Relaxed crystal structures

Ni3(AsO4)2 (Cmce), relaxed in r2SCAN+U:
{"group": "Cmce", "cell": {"a": 5.929, "b": 11.277, "c": 8.177}, "sites": [["Ni", "4a", 0, 0, 0], ["Ni", "8e", 0.25, 0.1332, 0.25], ["As", "8f", 0, 0.1241, 0.6156], ["O", "8f", 0, 0.0021, 0.7487], ["O", "8f", 0, 0.2468, 0.7338], ["O", "16g", 0.2362, 0.1207, 0.5001]]}

NiTeO4 (P21/c), relaxed in r2SCAN+U:
{"group": "P2_1/c", "cell": {"a": 5.547, "b": 4.662, "c": 5.568, "beta": 113.33}, "sites": [["Ni", "2a", 0, 0, 0], ["Te", "2d", 0.5, 0, 0.5], ["O", "4e", 0.1748, 0.1823, 0.3617], ["O", "4e", 0.3518, 0.7187, 0.6706]]}

NiSb2O6 (P42/mnm), relaxed in r2SCAN+U:
{"group": "P4_2/mnm", "cell": {"a": 4.661, "c": 9.256}, "sites": [["Sb", "4e", 0, 0, 0.3323], ["Ni", "2a", 0, 0, 0], ["O", "4f", 0.3097, 0.3097, 0], ["O", "8j", 0.302, 0.302, 0.3284]]}
